Relaxed point defects in BiNbO4 (Pnna)

Each is one defect in a periodic cell, named by the atoms that it adds and removes. Nearby atoms may have rearranged, and its site needn't be the most stable one. Unless it was free, the lattice is the bulk crystal's, which may come from another functional.

Zr in place of one Nb atom (Bi16Nb15O64Zr, charge +1), loosely relaxed in r2SCAN:
96
Lattice="11.4204 0 0 5.7102 0 -10.0311 0 11.7284 0" pbc="T T T"
O 15.073 8.04 -9.998
O 12.224 8.024 -9.939
O 6.521 8.15 -9.932
O 9.324 8.104 -9.924
O 11.043 10.466 -9.664
O 14.744 1.147 -9.591
O 16.657 10.576 -9.584
O 9.378 0.975 -9.346
Bi 12.808 0.065 -8.895
Zr 9.353 3.117 -8.858
Bi 7.039 11.657 -8.87
Nb 15.149 2.915 -8.783
Nb 10.572 8.764 -8.72
Nb 16.231 8.774 -8.737
Bi 12.824 5.846 -8.617
Bi 7.103 5.981 -8.624
O 10.431 1.343 -8.349
O 8.994 4.87 -7.972
O 14.711 4.691 -7.923
O 10.999 7.021 -7.825
O 5.267 7.068 -7.839
O 13.377 2.268 -7.622
O 4.912 2.222 -7.49
O 7.838 2.283 -7.515
O 12.208 9.527 -7.483
O 6.525 9.587 -7.54
O 15.069 9.449 -7.432
O 9.39 9.513 -7.42
O 11.677 4.485 -7.306
O 6.128 4.707 -7.164
O 13.758 6.974 -7.025
O 8.071 7.056 -7.031
Bi 4.262 5.796 -6.363
Bi 9.939 5.869 -6.365
Nb 6.586 2.963 -6.295
Nb 12.375 2.995 -6.186
Nb 13.391 8.796 -6.234
Nb 7.685 8.855 -6.236
Bi 4.286 0.013 -6.106
Bi 9.921 11.635 -6.125
O 11.854 1.179 -5.564
O 6.158 1.203 -5.413
O 13.825 10.583 -5.397
O 8.064 10.583 -5.347
O 10.567 3.484 -5.232
O 4.914 3.682 -5.064
O 13.552 3.862 -5.083
O 7.772 3.731 -5.047
O 9.332 8.116 -4.965
O 6.464 8.224 -4.959
O 3.604 8.125 -4.936
O 12.206 8.144 -4.917
O 3.221 1.286 -4.738
O 8.982 1.173 -4.624
O 10.941 10.595 -4.547
O 5.188 10.659 -4.473
Bi 12.807 0.057 -3.951
Bi 7.118 0.115 -3.837
Nb 9.378 2.939 -3.807
Nb 3.758 2.962 -3.758
Bi 7.186 5.919 -3.671
Nb 4.846 8.816 -3.737
Nb 10.543 8.81 -3.709
Bi 12.868 5.959 -3.549
O 9.106 4.78 -3.038
O 3.338 4.727 -2.899
O 5.301 7.058 -2.924
O 10.99 7.081 -2.819
O 2.003 2.315 -2.674
O 7.745 2.329 -2.661
O 4.935 2.187 -2.566
O 10.616 2.283 -2.544
O 12.238 9.546 -2.473
O 9.38 9.506 -2.393
O 6.485 9.554 -2.418
O 3.716 9.503 -2.333
O 6.214 4.716 -2.2
O 11.888 4.738 -2.062
O 8.117 7.048 -2.079
O 2.434 7.067 -2.022
Bi 4.391 5.838 -1.395
Bi 9.97 5.847 -1.382
Nb 0.815 2.899 -1.334
Nb 6.572 2.948 -1.248
Nb 1.993 8.824 -1.212
Nb 7.679 8.796 -1.194
Bi 4.378 11.528 -1.181
Bi 9.948 11.667 -1.105
O 6.301 1.079 -0.589
O 0.521 1.119 -0.482
O 2.431 10.628 -0.352
O 8.163 10.516 -0.306
O 4.999 3.684 -0.166
O 2.118 3.513 -0.073
O 7.835 3.628 -0.054
O 10.645 3.58 -0.023

Zr in place of one Nb atom (Bi16Nb15O64Zr, charge +3), loosely relaxed in r2SCAN:
96
Lattice="11.4204 0 0 5.7102 0 -10.0311 0 11.7284 0" pbc="T T T"
O 13.357 3.602 -10.014
O 15.064 8.017 -9.977
O 6.521 8.222 -9.967
O 7.671 3.658 -9.879
O 9.32 8.22 -9.884
O 12.196 8.171 -9.932
O 14.724 1.162 -9.642
O 10.994 10.592 -9.646
O 16.651 10.597 -9.555
Bi 12.855 0.013 -8.922
Bi 7.028 11.552 -8.854
Nb 15.087 2.923 -8.781
Nb 10.652 8.847 -8.751
Nb 16.234 8.761 -8.739
Bi 7.168 5.943 -8.626
Bi 12.862 5.886 -8.638
Zr 9.141 2.895 -8.494
O 14.713 4.737 -7.982
O 9.048 4.815 -7.918
O 5.315 7.085 -7.847
O 11.027 7.098 -7.847
O 13.374 2.231 -7.628
O 6.589 9.582 -7.559
O 10.321 1.433 -7.542
O 7.573 2.138 -7.542
O 4.81 2.256 -7.477
O 12.272 9.571 -7.486
O 15.105 9.473 -7.414
O 9.543 9.911 -7.396
O 11.729 4.536 -7.313
O 6.176 4.738 -7.139
O 8.224 7.174 -7.15
O 13.783 6.998 -7.044
Bi 4.261 5.845 -6.393
Bi 10.036 5.91 -6.389
Nb 12.292 2.925 -6.252
Nb 6.439 2.986 -6.195
Nb 7.727 8.838 -6.225
Nb 13.425 8.802 -6.22
Bi 4.253 11.716 -6.105
Bi 9.996 11.665 -6.082
O 11.853 1.09 -5.489
O 8.118 10.674 -5.459
O 6.09 1.191 -5.383
O 13.858 10.541 -5.311
O 10.538 3.529 -5.25
O 4.838 3.686 -5.092
O 13.45 3.702 -5.071
O 7.731 3.617 -5.011
O 3.674 8.069 -4.994
O 6.544 8.161 -4.965
O 9.393 8.219 -5.046
O 12.237 8.122 -4.915
O 3.219 1.227 -4.66
O 9.013 1.168 -4.684
O 10.971 10.592 -4.582
O 5.246 10.594 -4.542
Bi 12.838 0.036 -3.87
Bi 7.13 0.085 -3.89
Nb 9.466 2.949 -3.792
Nb 4.856 8.805 -3.757
Nb 3.703 2.921 -3.727
Nb 10.583 8.761 -3.699
Bi 7.117 5.832 -3.553
Bi 12.857 5.907 -3.561
O 9.068 4.712 -2.966
O 3.332 4.738 -2.928
O 5.276 7.042 -2.857
O 10.951 7.027 -2.86
O 5.03 2.145 -2.693
O 7.858 2.235 -2.619
O 10.697 2.244 -2.589
O 2.075 2.347 -2.543
O 12.227 9.564 -2.502
O 3.692 9.464 -2.422
O 6.497 9.545 -2.448
O 9.373 9.452 -2.43
O 6.103 4.634 -2.053
O 11.886 4.722 -2.049
O 8.075 6.988 -2.019
O 2.409 7.066 -2.012
Bi 4.258 5.897 -1.392
Nb 6.623 2.822 -1.332
Bi 9.99 5.806 -1.341
Bi 4.471 11.593 -1.303
Nb 0.857 2.928 -1.196
Nb 7.72 8.808 -1.24
Nb 2.006 8.878 -1.221
Bi 9.995 -0.001 -1.106
O 6.384 0.955 -0.69
O 0.486 1.148 -0.419
O 2.469 10.713 -0.434
O 3.778 1.775 -0.254
O 8.207 10.492 -0.316
O 4.74 2.932 -0.139
O 10.534 3.574 -0.099

Zr in place of one Nb atom (Bi16Nb15O64Zr, charge +2, atomic moments summing to 0.8 μB), loosely relaxed in r2SCAN:
96
Lattice="11.4204 0 0 5.7102 0 -10.0311 0 11.7284 0" pbc="T T T"
O 6.498 8.093 -9.994
O 12.224 8.095 -10.003
O 16.676 10.533 -9.675
O 9.033 1.075 -9.579
O 14.776 1.144 -9.613
O 11.003 10.554 -9.623
O 10.98 3.282 -9.213
Bi 7.077 11.619 -8.916
Bi 12.899 11.682 -8.906
Zr 8.838 2.923 -8.783
Nb 15.172 2.934 -8.782
Nb 10.539 8.797 -8.781
Nb 16.222 8.795 -8.78
Bi 12.892 5.909 -8.642
Bi 7.08 5.963 -8.643
O 10.902 2.565 -8.056
O 14.782 4.733 -7.963
O 9.033 4.794 -8
O 10.996 7.048 -7.931
O 5.265 7.069 -7.873
O 6.491 9.521 -7.55
O 4.935 2.251 -7.471
O 13.56 2.28 -7.547
O 9.361 9.533 -7.502
O 12.214 9.51 -7.545
O 15.054 9.543 -7.516
O 7.707 2.141 -7.386
O 8.122 7.08 -7.154
O 6.184 4.719 -7.075
O 13.856 7.063 -7.125
O 11.968 4.78 -7.035
Bi 4.267 5.892 -6.38
Bi 9.989 5.883 -6.443
Nb 7.641 8.768 -6.256
Nb 13.407 8.828 -6.27
Nb 12.426 3.009 -6.242
Bi 9.902 11.623 -6.193
Bi 4.285 0.027 -6.093
Nb 6.431 2.972 -6.141
O 11.871 1.201 -5.613
O 8.09 10.56 -5.443
O 13.834 10.589 -5.412
O 6.114 1.181 -5.3
O 10.568 3.51 -5.26
O 9.342 8.117 -5.066
O 7.751 3.617 -4.959
O 6.48 8.033 -4.985
O 3.651 8.085 -5.034
O 12.225 8.127 -4.985
O 4.922 3.646 -4.936
O 13.535 3.682 -4.941
O 10.935 10.569 -4.685
O 9.003 1.12 -4.627
O 3.321 1.197 -4.557
O 5.261 10.543 -4.594
Bi 12.778 0.062 -3.986
Nb 9.422 2.912 -3.903
Bi 7.141 11.67 -3.865
Nb 10.535 8.788 -3.789
Bi 12.855 5.907 -3.671
Nb 4.822 8.794 -3.746
Nb 3.708 2.944 -3.62
Bi 7.057 5.797 -3.529
O 9.016 4.654 -2.964
O 3.294 4.742 -2.901
O 10.97 7.04 -2.939
O 5.218 7.021 -2.833
O 2.037 2.239 -2.572
O 7.815 2.165 -2.577
O 10.625 2.207 -2.582
O 3.627 9.466 -2.47
O 6.51 9.464 -2.544
O 9.36 9.489 -2.495
O 12.185 9.557 -2.536
O 4.851 2.358 -2.248
O 11.812 4.668 -2.247
O 2.366 7.021 -2.076
O 8.114 6.996 -2.109
O 6.145 4.661 -1.899
Nb 12.146 2.889 -1.38
Bi 9.993 5.824 -1.441
Nb 6.723 2.857 -1.283
Bi 4.179 5.963 -1.327
Nb 1.933 8.821 -1.277
Nb 7.697 8.767 -1.264
Bi 9.98 11.703 -1.153
Bi 4.282 11.708 -1.084
O 0.475 1.144 -0.451
O 6.222 1.143 -0.421
O 2.418 10.516 -0.381
O 8.132 10.55 -0.423
O 2.02 3.728 -0.166
O 10.663 3.616 -0.053
O 7.877 3.616 -0.017
O 3.655 8.059 -0.032
O 9.344 8.057 -0.01

Zr in place of one Nb atom (Bi32Nb31O128Zr, charge -1), relaxed in r2SCAN:
192
Lattice="11.4204 0 10.0311 -11.4204 0 10.0311 0 -11.7284 10.0311" pbc="T T T"
O -3.303 -1.156 4.617
O 2.411 -1.154 4.596
O -2.042 -3.626 4.987
O 0.813 -3.619 5.043
O -0.448 -1.155 5.43
Bi 1.444 -0.003 6.124
Nb -0.856 -2.931 6.268
Bi 1.445 -5.855 6.41
O -0.446 -4.703 7.11
O -4.899 -2.235 7.497
O 0.813 -2.238 7.497
O -2.042 -2.238 7.553
O 3.666 -2.24 7.56
O 0.445 -7.024 7.911
O -3.304 -4.706 7.923
O 2.408 -4.71 7.945
Bi -1.423 -5.867 8.633
Nb 0.865 -8.792 8.767
Nb -3.713 -2.934 8.773
Nb 2 -2.942 8.775
Bi -7.136 -0.014 8.899
Bi -1.424 0 8.909
Bi 4.285 -0.006 8.913
O 0.456 -10.57 9.613
O -9.017 -1.187 9.61
O -3.304 -1.158 9.62
O 2.408 -1.158 9.621
O 8.117 -1.159 9.627
O -0.807 -8.105 9.995
O 2.044 -8.077 10.031
O -7.759 -3.644 9.997
O -2.046 -3.629 10.003
O 3.658 -3.624 10.026
O -4.898 -3.639 10.052
O 0.809 -3.615 10.063
O 6.519 -3.627 10.073
O -6.146 -1.174 10.418
O -0.45 -1.155 10.438
O 5.262 -1.157 10.446
Bi 1.43 -0.001 11.146
Nb -1.989 -8.795 11.283
Zr 3.739 -8.796 11.284
Nb -6.573 -2.934 11.272
Nb -0.857 -2.935 11.283
Nb 4.847 -2.929 11.296
Bi -4.277 -5.861 11.413
Bi 1.461 -5.867 11.428
Bi 7.133 -5.867 11.427
O -2.397 -7.018 12.122
O 3.307 -6.959 12.146
O -6.156 -4.703 12.126
O -0.448 -4.693 12.142
O 5.277 -4.686 12.155
O -3.66 -9.487 12.504
O 2.041 -9.51 12.529
O -10.612 -2.242 12.508
O -7.762 -2.242 12.546
O -4.902 -2.23 12.499
O 0.801 -2.216 12.515
O 6.522 -2.217 12.52
O 4.977 -9.598 12.646
O -0.809 -9.49 12.567
O -2.045 -2.231 12.562
O 3.661 -2.222 12.574
O 9.374 -2.236 12.568
O -5.257 -7.02 12.937
O 0.451 -7.023 12.944
O 6.149 -7.042 12.932
O -3.305 -4.704 12.945
O -9.015 -4.706 12.951
O 2.399 -4.678 12.965
O 8.113 -4.706 12.954
Bi -7.136 -5.859 13.654
Bi -1.422 -5.869 13.655
Bi 4.284 -5.854 13.669
Nb -4.845 -8.789 13.789
Nb 0.864 -8.794 13.798
Nb 6.556 -8.829 13.763
Nb -9.42 -2.918 13.792
Nb -3.712 -2.924 13.777
Nb 1.985 -2.918 13.797
Nb 7.707 -2.924 13.795
Bi -1.421 -11.723 13.932
Bi 4.344 -11.68 13.927
Bi 4.287 -0.001 13.927
O -5.253 -10.565 14.634
O -3.299 -1.16 14.633
O 2.405 -1.148 14.643
O 0.447 -10.566 14.65
O 6.198 -10.578 14.701
O -6.519 -8.099 14.999
O -0.817 -8.109 15.021
O 4.91 -8.087 15.035
O -7.755 -3.625 15.013
O -2.05 -3.629 15.02
O 3.66 -3.608 15.022
O -3.657 -8.087 15.059
O 2.048 -8.09 15.079
O 7.74 -8.114 15.085
O -4.901 -3.605 15.06
O 0.802 -3.62 15.08
O 6.521 -3.621 15.076
O 3.315 -10.555 15.442
O -2.404 -10.568 15.454
O -6.141 -1.152 15.492
O -0.452 -1.156 15.455
O 5.258 -1.149 15.466
Bi -4.28 -11.705 16.175
Bi -4.252 -0.028 16.199
Nb -7.694 -8.798 16.294
Nb -2.006 -8.795 16.316
Nb 3.726 -8.791 16.301
Nb 9.415 -8.794 16.281
Nb -6.57 -2.931 16.299
Nb -0.864 -2.93 16.299
Nb 4.853 -2.931 16.3
Bi 1.428 -5.87 16.43
Bi 7.141 -5.88 16.423
Bi -4.252 -5.831 16.399
O -8.102 -7.029 17.147
O -2.386 -7.005 17.133
O 3.304 -7.021 17.147
O 9.019 -7.018 17.137
O -6.138 -4.705 17.113
O -0.449 -4.702 17.148
O 5.26 -4.709 17.138
O -9.373 -9.492 17.51
O -3.679 -9.471 17.505
O 2.05 -9.494 17.52
O 7.763 -9.498 17.532
O -4.901 -2.251 17.543
O 0.802 -2.235 17.524
O -6.508 -9.504 17.554
O -0.81 -9.488 17.59
O 4.903 -9.493 17.59
O 10.604 -9.484 17.571
O 3.661 -2.255 17.583
O -2.051 -2.234 17.582
O -5.224 -7.012 17.893
O 0.455 -7.024 17.958
O 6.166 -7.026 17.958
O -3.3 -4.703 17.969
O 2.404 -4.715 17.959
Bi -7.077 -5.912 18.669
Bi -1.423 -5.864 18.675
Bi 4.286 -5.862 18.67
Nb -4.864 -8.76 18.833
Nb 0.87 -8.796 18.805
Nb 6.576 -8.799 18.807
Nb -3.712 -2.936 18.821
Nb 1.985 -2.942 18.802
Bi 10 -11.723 18.942
O 0.459 -10.571 19.645
O -5.264 -10.551 19.656
O 6.166 -10.572 19.653
O -6.443 -8 19.948
O -0.782 -8.096 20.038
O 4.91 -8.098 20.033
O -2.045 -3.633 20.04
O -3.616 -8.094 20.071
O 2.059 -8.099 20.082
O 7.76 -8.099 20.088
O 0.801 -3.641 20.087
O -8.113 -10.628 20.448
O -2.395 -10.567 20.468
O 3.31 -10.567 20.466
O 9.021 -10.569 20.469
O -0.451 -1.165 20.461
Bi -9.959 -11.717 21.169
Bi -4.287 -11.717 21.171
Bi 7.142 -11.726 21.183
Nb -1.974 -8.795 21.314
Nb 3.723 -8.795 21.314
Nb -0.857 -2.926 21.316
Bi 1.43 -5.857 21.451
O -2.395 -7.021 22.157
O 3.312 -7.02 22.157
O -0.449 -4.704 22.163
O 2.058 -9.487 22.54
O -3.619 -9.494 22.551
O -0.783 -9.498 22.587
O 4.91 -9.496 22.589
O 0.455 -7.021 22.976
Bi -1.426 -5.863 23.688
Nb 0.869 -8.792 23.822
Bi -1.422 -11.726 23.954
O 0.457 -10.567 24.665
O -0.811 -8.105 25.033
O 2.049 -8.089 25.101
O -2.389 -10.58 25.489
O 3.301 -10.565 25.474
Bi 1.428 -11.716 26.198
